Relaxed crystal structures

Sc8Si5 (I4/mcm), relaxed in r2SCAN:
{"group": "I4/mcm", "cell": {"a": 7.032, "c": 20.534}, "sites": [["Sc", "8h", 0.1746, 0.6746, 0], ["Sc", "8f", 0, 0, 0.0947], ["Sc", "16l", 0.1686, 0.6686, 0.1848], ["Si", "16l", 0.3756, 0.8756, 0.0947], ["Si", "4a", 0, 0, 0.25]]}

Sc30Si19 (P-31m), relaxed in r2SCAN:
{"group": "P-31m", "cell": {"a": 7.928, "c": 17.612}, "sites": [["Sc", "2c", "1/3", "2/3", 0], ["Sc", "4h", "1/3", "2/3", 0.1679], ["Sc", "4h", "1/3", "2/3", 0.3344], ["Sc", "2d", "1/3", "2/3", 0.5], ["Sc", "6k", 0.2536, 0, 0.0901], ["Sc", "6k", 0.7548, 0, 0.254], ["Sc", "6k", 0.2428, 0, 0.4178], ["Si", "6k", 0.6076, 0, 0.0859], ["Si", "6k", 0.3933, 0, 0.2517], ["Si", "6k", 0.6064, 0, 0.4174], ["Si", "1a", 0, 0, 0]]}
